Relaxed structures from a DFT study of these cases:
- a 2-atom Pt cluster on monolayer h-BN
- a single Pt adatom on monolayer h-BN
- a 3-atom Pt cluster on monolayer h-BN
- a 4-atom Pt cluster on monolayer h-BN
- a 5-atom Pt cluster on monolayer h-BN
- a 6-atom Pt cluster on monolayer h-BN

They can include metastable forms and reference structures, such as a clean host or a free molecule. Learned potentials proposed many of the starting structures, and made any amorphous part.

A slab (B25N25Pt5), relaxed in r2SCAN+rVV10:
55
Lattice="12.4975 0 0 6.2488 10.8232 0 0 0 18.5" pbc="T T F"
N 6.255 0.729 1.848
N 12.501 7.21 1.836
N 13.749 9.384 1.778
B 2.5 0.003 1.935
B 5.005 0.026 1.903
N 3.747 0.728 1.857
B 3.749 2.171 1.894
B 6.251 2.172 1.891
N 2.498 2.886 1.914
N 5 2.89 1.91
N 7.5 2.888 1.91
B 2.499 4.329 1.938
B 9.999 4.329 1.929
B 12.498 4.328 1.921
N 8.748 5.047 1.929
N 11.249 5.048 1.9
N 13.748 5.045 1.905
B 11.25 6.489 1.872
B 13.751 6.487 1.911
N 9.997 7.205 1.884
B 9.987 8.641 1.944
B 12.525 8.647 1.853
N 8.753 9.384 1.915
B 13.748 10.821 1.876
N 1.247 0.72 2.021
N 8.752 0.721 1.979
B 1.25 2.166 1.969
B 8.749 2.167 1.953
B 11.248 2.172 2.04
N 9.999 2.885 1.974
N 12.497 2.884 1.978
B 4.998 4.332 1.979
B 7.498 4.33 1.951
N 3.749 5.051 1.997
N 6.248 5.053 2.009
B 8.747 6.486 1.961
N 14.994 7.204 2.025
N 11.259 9.382 1.957
B 6.253 6.491 2.122
B 16.236 6.49 2.097
N 7.502 7.205 2.088
B 9.991 0.021 2.192
B 12.502 0.027 2.237
N 11.246 0.729 2.181
N 4.995 7.214 2.232
B 14.945 8.649 2.2
B 7.54 8.646 2.255
B 17.48 8.639 2.374
N 6.247 9.385 2.402
N 16.233 9.389 2.378
Pt 10.753 9.456 4.178
Pt 7.113 9.236 4.396
Pt 14.991 9.25 4.362
Pt 12.842 8.662 5.132
Pt 8.975 9.966 5.728

A slab (B25N25Pt5, net moment 2 μB), relaxed in PBEsol:
55
Lattice="12.5185 0 0 6.2592 10.8413 0 0 0 18.5311" pbc="T T F"
B 8.763 2.167 1.946
N 7.513 2.892 1.937
N 10.011 2.892 1.947
B 7.513 4.337 1.932
B 10.012 4.336 1.947
N 6.262 5.062 1.938
N 8.763 5.059 1.929
B 6.26 6.507 1.947
B 8.762 6.504 1.946
N 7.511 7.225 1.946
B 10.014 -0.001 1.97
N 6.268 0.724 2.012
N 8.764 0.723 1.959
N 11.262 0.722 1.983
B 6.269 2.169 1.983
B 11.258 2.167 1.987
N 5.021 2.899 1.999
N 12.503 2.895 2.032
B 5.015 4.345 1.982
B 12.51 4.337 2.019
N 3.763 5.068 2.014
N 11.264 5.06 1.968
B 3.759 6.512 1.994
B 11.265 6.505 1.975
B 13.769 6.511 2.019
N 5.009 7.229 1.962
N 10.015 7.225 1.964
N 12.518 7.227 1.994
N 15.022 7.229 2.005
B 5.007 8.674 1.971
B 7.508 8.668 1.986
B 10.013 8.668 2.007
B 12.522 8.67 2.001
B 15.024 8.675 1.99
N 6.257 9.392 1.983
N 8.76 9.383 2.025
N 11.27 9.387 2.017
N 13.772 9.395 1.998
N 16.273 9.395 1.973
B 13.777 10.84 1.989
B 18.77 10.837 2.01
N 1.238 0.713 2.065
N 3.763 0.717 2.114
B 3.787 2.185 2.143
N 2.502 2.9 2.091
B 15.026 4.369 2.097
N 13.765 5.066 2.054
B 11.295 10.825 2.101
B 13.741 2.157 2.163
B 8.738 10.821 2.155
Pt 3.62 0.715 4.235
Pt 2.298 2.868 4.198
Pt 10.809 9.683 5.67
Pt 2.15 2.707 6.632
Pt 3.395 0.674 6.68

A slab (B25N25Pt5, net moment 2 μB), relaxed in rev-vdW-DF2:
55
Lattice="12.5465 0 0 6.2732 10.8656 0 0 0 18.5725" pbc="T T F"
B 7.533 -0.001 1.988
B 10.037 0 1.987
N 1.244 0.717 2.038
N 6.281 0.725 1.99
N 8.784 0.724 1.974
N 11.288 0.724 1.993
B 6.282 2.173 1.977
B 8.783 2.172 1.965
B 11.285 2.172 1.999
N 5.029 2.904 1.989
N 7.53 2.898 1.953
N 10.034 2.898 1.97
N 12.534 2.901 2.032
B 7.529 4.347 1.955
B 10.035 4.345 1.973
B 12.539 4.347 2.03
B 5.025 4.354 1.989
N 3.769 5.078 2.019
N 6.275 5.073 1.958
N 8.782 5.07 1.957
N 11.29 5.071 1.991
B 6.273 6.521 1.967
B 8.781 6.518 1.963
B 11.291 6.52 1.989
B 13.8 6.525 2.03
B 16.313 6.527 2.009
N 5.019 7.246 1.981
N 7.527 7.241 1.959
N 10.037 7.241 1.97
N 12.546 7.244 2.004
N 15.056 7.245 2.021
B 5.018 8.694 1.987
B 7.525 8.688 1.98
B 10.036 8.687 1.984
B 12.55 8.69 1.993
B 15.057 8.694 2.006
N 6.271 9.414 1.985
N 8.78 9.406 1.992
N 11.295 9.409 1.982
N 13.802 9.416 2.001
N 16.31 9.417 1.992
B 18.813 10.861 2.005
N 3.77 0.719 2.109
B 3.794 2.189 2.133
B 13.774 2.161 2.148
N 2.508 2.906 2.126
B 15.059 4.378 2.101
N 13.797 5.076 2.06
B 8.758 10.845 2.115
B 11.319 10.849 2.069
Pt 3.666 0.672 4.264
Pt 2.327 2.837 4.278
Pt 10.902 9.6 5.64
Pt 3.472 0.563 6.725
Pt 2.207 2.617 6.726

A slab (B25N25Pt6, net moment 2 μB), relaxed in r2SCAN+rVV10:
56
Lattice="12.4975 0 0 6.2488 10.8232 0 0 0 18.5" pbc="T T F"
B 7.5 0 1.93
N 6.251 0.723 1.921
N 8.745 0.722 1.938
B 6.249 2.165 1.931
N 5.001 2.888 1.941
N 7.497 2.883 1.937
B 4.999 4.33 1.947
N 6.247 5.048 1.944
B 3.749 6.494 1.949
N 4.995 7.213 1.932
B 14.998 8.658 1.947
N 13.749 9.381 1.937
N 16.243 9.38 1.948
B 5.008 0.005 1.956
B 9.992 -0.001 1.966
N 3.759 0.729 1.977
N 11.236 0.724 2.011
B 3.755 2.173 1.98
B 8.745 2.163 1.956
B 11.241 2.163 2.03
N 2.505 2.893 2.013
N 9.997 2.885 1.993
B 2.503 4.335 2.001
B 7.495 4.324 1.962
B 9.994 4.324 2.027
N 8.745 5.039 2.006
N 3.75 5.052 1.958
N 13.748 5.051 2.029
B 6.242 6.489 1.95
B 13.754 6.494 1.999
N 7.488 7.208 1.978
N 12.506 7.217 2.009
N 14.998 7.215 1.957
B 12.507 8.659 1.976
B 17.489 8.655 1.953
N 6.237 9.375 1.983
N 11.259 9.385 1.974
B 2.523 0.021 2.11
N 1.246 0.731 2.1
B 13.751 2.192 2.089
N 12.494 2.889 2.07
B 12.5 4.331 2.061
N 11.249 5.046 2.068
B 8.727 6.478 2.11
B 11.274 6.484 2.086
N 10.004 7.207 2.094
B 7.47 8.642 2.068
B 10.028 8.668 2.106
N 8.749 9.38 2.077
B 18.721 10.812 2.114
Pt 1.093 0.635 4.288
Pt 9.839 7.109 4.28
Pt 8.65 9.317 4.26
Pt 0.991 0.445 6.723
Pt 9.614 7.099 6.714
Pt 8.48 9.214 6.664

A slab (B25N25Pt6, net moment 4 μB), relaxed in r2SCAN+rVV10:
56
Lattice="12.4975 0 0 6.2488 10.8232 0 0 0 18.5" pbc="T T F"
B 4.997 0.005 1.714
N 6.245 0.733 1.714
N 11.253 9.382 1.709
N 3.745 0.723 1.783
B 12.497 8.659 1.794
N 13.752 9.371 1.789
B 2.499 0.005 1.899
B 3.749 2.161 1.89
B 6.243 2.163 1.877
N 4.998 2.889 1.89
B 13.749 6.491 1.948
N 12.497 7.212 1.906
N 14.999 7.213 1.935
B 14.994 8.655 1.922
N 8.743 9.386 1.934
N 1.248 0.723 1.986
B 1.252 2.164 2.019
N 2.499 2.886 1.974
N 7.496 2.885 2.021
B 2.501 4.327 1.994
B 4.999 4.327 1.981
N 13.748 5.049 2.013
N 3.75 5.051 1.989
N 6.249 5.051 2.042
B 3.75 6.492 1.99
N 5.001 7.215 2.026
B 5.001 8.656 2.043
B 7.502 8.665 2.034
B 10.015 8.693 2.024
N 6.249 9.38 2.048
N 16.245 9.377 2.034
B 13.713 10.812 1.97
B 0.004 0 2.054
N 11.247 0.72 2.12
B 8.743 2.177 2.128
B 11.25 2.164 2.136
N 12.497 2.884 2.093
B 7.495 4.327 2.076
B 12.502 4.326 2.074
N 8.748 5.05 2.149
N 11.251 5.049 2.114
B 6.249 6.493 2.064
B 11.266 6.487 2.067
N 7.501 7.217 2.1
B 16.257 10.813 2.116
N 8.743 0.716 2.172
N 9.996 2.886 2.164
B 9.999 4.33 2.152
B 8.739 6.489 2.153
N 10.006 7.217 2.177
Pt 7.728 0.224 4.305
Pt 10.28 8.208 4.333
Pt 12.361 9.341 5.072
Pt 5.683 1.129 5.281
Pt 3.394 1.95 5.32
Pt 9.905 10.344 5.45

A slab (B25N25Pt6, net moment 6 μB), relaxed in r2SCAN+rVV10:
56
Lattice="12.4975 0 0 6.2488 10.8232 0 0 0 18.5" pbc="T T F"
B 4.997 -0.001 1.721
N 3.75 0.724 1.669
B 9.998 8.66 1.727
N 8.747 9.379 1.676
N 11.249 9.378 1.673
B 8.75 10.822 1.723
N 1.248 0.722 1.854
N 6.25 0.723 1.851
N 9.999 7.214 1.862
B 7.494 0.013 1.992
B 12.498 0.003 1.958
N 8.747 0.724 2.038
N 11.247 0.722 2.023
B 3.757 2.137 1.99
B 6.251 2.163 1.956
B 8.749 2.167 2.028
B 11.245 2.164 2.032
B 13.738 2.154 2.001
N 5.003 2.885 2.004
N 7.499 2.887 2.022
N 9.998 2.886 2.037
N 12.496 2.884 2.046
B 10 4.328 2.034
N 8.751 5.051 2.045
N 11.248 5.05 2.029
B 8.762 6.491 2.004
B 11.245 6.493 1.965
N 12.495 7.213 2.008
B 7.519 8.679 1.999
B 12.472 8.666 1.989
N 6.248 9.384 2.006
B 9.998 0.003 2.061
N 2.497 2.882 2.092
B 5 4.324 2.095
B 7.501 4.328 2.065
B 12.495 4.328 2.067
B 14.995 4.333 2.125
N 3.75 5.049 2.149
N 6.25 5.05 2.106
N 13.746 5.051 2.107
B 6.246 6.49 2.127
B 13.742 6.495 2.096
N 5 7.217 2.147
N 7.504 7.215 2.096
N 14.995 7.216 2.147
B 5.002 8.662 2.094
B 15.001 8.658 2.12
N 13.745 9.385 2.081
N 16.247 9.381 2.102
B 3.749 6.494 2.159
Pt 3.284 2.014 4.449
Pt 7.832 8.336 4.449
Pt 12.577 9.112 4.471
Pt 4.853 0.226 5.102
Pt 10.24 8.643 5.103
Pt 8.589 10.594 5.102

A slab (B25N25Pt6, net moment 2 μB), relaxed in r2SCAN+rVV10:
56
Lattice="12.4975 0 0 6.2488 10.8232 0 0 0 18.5" pbc="T T F"
N 1.25 0.726 1.933
N 3.752 0.725 1.948
N 6.251 0.725 1.939
N 8.746 0.725 1.939
N 11.246 0.725 1.949
B 1.25 2.164 1.947
B 3.748 2.163 1.945
B 6.248 2.164 1.927
B 8.749 2.164 1.927
B 11.249 2.163 1.946
N 4.999 2.885 1.933
N 7.499 2.884 1.914
N 9.999 2.885 1.935
B 7.498 4.318 1.941
B 2.5 0.008 1.956
B 5.002 0.006 1.97
B 7.498 0.004 1.96
B 9.995 0.006 1.97
B 12.497 0.008 1.956
N 2.499 2.885 1.953
N 12.498 2.885 1.954
B 2.496 4.322 1.998
B 4.994 4.32 1.966
B 10.003 4.32 1.967
B 12.501 4.323 1.998
N 3.746 5.043 2.005
N 6.247 5.04 1.96
N 8.75 5.04 1.961
N 11.251 5.043 2.005
N 13.747 5.05 2.03
B 12.499 8.666 2.038
B 14.995 8.667 2.038
N 6.248 9.395 1.988
N 8.75 9.395 1.988
N 11.258 9.39 2.021
N 13.747 9.383 2.001
N 16.237 9.39 2.022
B 6.242 6.462 2.084
B 8.755 6.462 2.085
B 11.269 6.476 2.083
B 13.747 6.491 2.068
B 16.225 6.476 2.084
N 4.99 7.21 2.093
N 7.498 7.212 2.073
N 10.007 7.21 2.093
N 12.502 7.217 2.078
N 14.993 7.217 2.079
B 7.498 8.693 2.078
B 10.001 8.686 2.138
B 17.494 8.686 2.139
Pt 7.499 7.42 4.256
Pt 4.992 7.498 4.267
Pt 10.005 7.496 4.268
Pt 7.498 7.787 6.64
Pt 5.099 7.87 6.683
Pt 9.898 7.867 6.683

A slab (B25N25Pt6, net moment 2 μB), relaxed in r2SCAN+rVV10:
56
Lattice="12.4975 0 0 6.2488 10.8232 0 0 0 18.5" pbc="T T F"
B 5.008 0.005 1.922
B 7.5 0 1.922
N 3.758 0.729 1.938
N 6.251 0.723 1.903
N 8.745 0.722 1.943
B 6.249 2.166 1.922
N 5 2.888 1.93
N 7.497 2.883 1.943
B 5 4.331 1.948
N 4.995 7.213 1.938
B 14.998 8.658 1.948
N 11.259 9.384 1.938
N 13.749 9.38 1.931
B 9.992 -0.001 1.972
N 11.235 0.725 2.022
B 3.755 2.173 1.959
B 8.745 2.163 1.967
N 2.505 2.893 2.007
N 9.996 2.885 2.017
B 2.504 4.335 2.01
B 7.495 4.324 1.974
N 6.247 5.047 1.952
N 8.744 5.038 2.024
N 3.75 5.052 1.963
N 13.748 5.051 2.05
B 3.75 6.494 1.956
B 6.242 6.489 1.957
B 13.755 6.494 2.01
N 7.487 7.207 1.983
N 12.506 7.216 2.008
N 14.998 7.215 1.963
B 12.508 8.659 1.96
B 17.489 8.655 1.956
N 6.236 9.374 1.981
N 16.242 9.38 1.951
B 2.524 0.021 2.066
N 1.249 0.731 2.078
B 11.24 2.162 2.051
B 13.752 2.192 2.091
N 12.494 2.889 2.099
B 9.992 4.324 2.052
B 12.5 4.331 2.09
N 11.249 5.047 2.099
B 8.726 6.479 2.127
B 11.274 6.485 2.091
N 10.006 7.21 2.079
B 7.469 8.641 2.064
B 10.029 8.669 2.066
N 8.751 9.382 2.052
B 18.722 10.812 2.125
Pt 8.611 9.301 4.24
Pt 1.042 0.61 4.256
Pt 9.796 7.091 4.257
Pt 8.354 9.153 6.633
Pt 0.842 0.372 6.682
Pt 9.488 7.037 6.682

A slab (B25N25Pt6, net moment 2 μB), relaxed in PBEsol:
56
Lattice="12.5185 0 0 6.2592 10.8413 0 0 0 18.5311" pbc="T T F"
N 12.523 7.209 1.75
N 11.25 9.408 1.705
B 5.003 0.008 1.802
N 3.75 0.729 1.817
B 13.772 6.496 1.83
B 2.501 0.006 1.898
N 6.25 0.731 1.929
B 1.253 2.168 1.936
B 3.756 2.171 1.864
N 2.503 2.891 1.882
N 5.009 2.895 1.899
B 2.506 4.334 1.881
B 5.01 4.337 1.944
N 3.759 5.058 1.899
N 13.772 5.053 1.866
B 3.76 6.5 1.94
N 15.027 7.221 1.902
B 12.48 8.655 1.917
B 0.004 0 2.046
N 1.249 0.724 1.95
B 6.255 2.17 1.976
N 12.518 2.887 1.99
B 12.522 4.331 1.954
N 6.262 5.061 2.032
N 11.272 5.05 2.026
B 11.294 6.493 2.021
N 5.01 7.226 2.019
B 10.017 8.704 1.972
N 8.755 9.403 1.963
N 11.271 0.721 2.122
B 11.271 2.168 2.092
N 7.51 2.896 2.087
N 10.02 2.896 2.143
B 7.511 4.34 2.093
B 10.023 4.341 2.114
N 8.767 5.063 2.146
B 6.261 6.505 2.056
N 7.515 7.229 2.105
N 10.028 7.236 2.143
B 15.033 8.648 2.063
B 5.01 8.668 2.066
B 7.513 8.678 2.051
N 6.259 9.395 2.061
N 13.752 9.374 2.099
N 16.271 9.388 2.107
N 8.773 0.732 2.243
B 8.764 2.193 2.174
B 8.757 6.503 2.151
B 16.291 10.832 2.191
B 7.472 0.017 2.253
Pt 13.041 9.15 4.147
Pt 10.915 7.773 4.184
Pt 8.285 0.321 4.414
Pt 11.878 8.478 6.311
Pt 13.105 10.695 6.334
Pt 12.127 9.773 8.373

A slab (B25N25Pt6, net moment 4 μB), relaxed in rev-vdW-DF2:
56
Lattice="12.5465 0 0 6.2732 10.8656 0 0 0 18.5725" pbc="T T F"
N 6.268 0.735 1.749
N 11.295 9.42 1.748
B 5.015 0.006 1.752
N 3.759 0.727 1.825
B 12.546 8.693 1.813
N 13.805 9.409 1.811
B 2.509 0.005 1.93
B 3.763 2.171 1.906
B 6.268 2.172 1.898
N 5.018 2.9 1.911
B 13.803 6.516 1.936
N 12.547 7.239 1.899
N 15.058 7.241 1.926
B 15.053 8.689 1.925
N 1.252 0.725 2.005
B 1.256 2.172 2.021
N 2.508 2.896 1.978
N 7.527 2.897 2.031
B 2.511 4.342 1.991
B 5.018 4.345 1.987
N 3.764 5.069 1.983
N 6.274 5.071 2.044
N 13.801 5.069 1.998
B 3.764 6.517 1.982
N 5.02 7.242 2.024
B 5.02 8.689 2.045
B 10.052 8.725 2.042
N 8.778 9.423 1.968
N 16.31 9.414 2.035
B 13.768 10.856 1.997
B 0.004 -0.001 2.066
N 11.291 0.722 2.126
B 8.778 2.187 2.136
B 11.294 2.172 2.136
N 12.546 2.896 2.086
B 7.524 4.345 2.079
B 10.039 4.348 2.146
B 12.551 4.343 2.063
N 8.782 5.07 2.147
N 11.295 5.069 2.102
B 6.273 6.519 2.064
B 11.311 6.512 2.06
N 7.53 7.245 2.105
B 7.531 8.699 2.05
N 6.273 9.416 2.059
B 16.321 10.855 2.123
N 8.778 0.72 2.186
N 10.036 2.898 2.161
B 8.772 6.514 2.156
N 10.045 7.244 2.179
Pt 7.776 0.239 4.354
Pt 10.342 8.149 4.378
Pt 12.434 9.339 5.036
Pt 5.71 1.078 5.391
Pt 9.98 10.257 5.581
Pt 3.462 1.792 6.056

A slab (B25N25Pt6, net moment 2 μB), relaxed in PBEsol:
56
Lattice="12.5185 0 0 6.2592 10.8413 0 0 0 18.5311" pbc="T T F"
N 1.252 0.729 1.934
N 3.758 0.728 1.948
N 6.261 0.726 1.93
N 8.761 0.726 1.93
N 11.264 0.728 1.947
B 1.252 2.168 1.947
B 3.754 2.167 1.94
B 6.258 2.167 1.91
B 8.764 2.167 1.91
B 11.268 2.167 1.94
N 5.007 2.889 1.922
N 7.511 2.887 1.892
N 10.016 2.889 1.922
B 7.511 4.324 1.925
B 2.504 0.009 1.961
B 5.01 0.007 1.972
B 7.511 0.004 1.955
B 10.012 0.007 1.971
B 12.518 0.009 1.96
N 2.503 2.891 1.955
N 12.519 2.891 1.955
B 2.5 4.33 2.01
B 5.002 4.326 1.962
B 10.02 4.326 1.963
B 12.522 4.33 2.01
N 3.752 5.05 2.018
N 6.258 5.045 1.952
N 8.765 5.045 1.952
N 11.27 5.05 2.019
N 7.511 7.224 2.05
N 6.258 9.414 2.004
N 8.765 9.414 2.004
N 11.278 9.408 2.038
N 13.77 9.399 2.008
N 16.263 9.408 2.037
N 13.77 5.058 2.05
B 6.253 6.47 2.087
B 8.769 6.47 2.087
B 11.288 6.486 2.104
B 13.77 6.502 2.096
B 16.253 6.486 2.103
N 4.999 7.222 2.076
N 10.023 7.222 2.078
N 12.523 7.229 2.107
N 15.018 7.229 2.106
B 7.511 8.71 2.098
B 12.52 8.682 2.055
B 15.02 8.682 2.054
B 10.017 8.702 2.158
B 17.524 8.702 2.156
Pt 7.51 7.414 4.199
Pt 5.007 7.488 4.215
Pt 10.013 7.488 4.217
Pt 7.509 7.741 6.593
Pt 5.111 7.801 6.635
Pt 9.907 7.804 6.636

A slab (B25N25Pt6, net moment 2 μB), relaxed in rev-vdW-DF2:
56
Lattice="12.5465 0 0 6.2732 10.8656 0 0 0 18.5725" pbc="T T F"
N 1.255 0.729 1.942
N 6.275 0.728 1.945
N 8.781 0.728 1.946
B 6.273 2.172 1.933
B 8.783 2.172 1.933
N 5.018 2.896 1.941
N 7.528 2.896 1.92
N 10.038 2.896 1.942
B 7.528 4.336 1.947
B 2.51 0.008 1.964
B 5.021 0.006 1.976
B 7.528 0.004 1.965
B 10.035 0.006 1.977
B 12.546 0.008 1.964
N 3.766 0.728 1.957
N 11.29 0.728 1.958
B 1.255 2.172 1.956
B 3.763 2.172 1.954
B 11.293 2.172 1.954
N 2.509 2.897 1.963
N 12.547 2.897 1.964
B 2.506 4.34 2.007
B 5.013 4.337 1.974
B 10.043 4.337 1.975
B 12.55 4.34 2.008
N 3.76 5.063 2.014
N 6.271 5.059 1.968
N 8.784 5.059 1.968
N 11.295 5.063 2.014
N 13.801 5.069 2.039
B 12.548 8.7 2.042
B 15.054 8.7 2.042
N 6.272 9.431 1.996
N 8.784 9.431 1.996
N 11.302 9.427 2.027
N 13.801 9.42 2.004
N 16.3 9.427 2.027
B 6.267 6.487 2.096
B 8.789 6.487 2.096
B 11.314 6.502 2.093
B 13.801 6.516 2.074
B 16.288 6.501 2.093
N 5.01 7.239 2.103
N 7.528 7.239 2.083
N 10.046 7.239 2.104
N 12.551 7.245 2.083
N 15.051 7.245 2.084
B 7.528 8.727 2.087
B 10.04 8.72 2.146
B 17.563 8.72 2.146
Pt 5.006 7.528 4.284
Pt 7.528 7.455 4.275
Pt 10.05 7.526 4.285
Pt 7.528 7.833 6.676
Pt 5.104 7.905 6.714
Pt 9.951 7.901 6.715
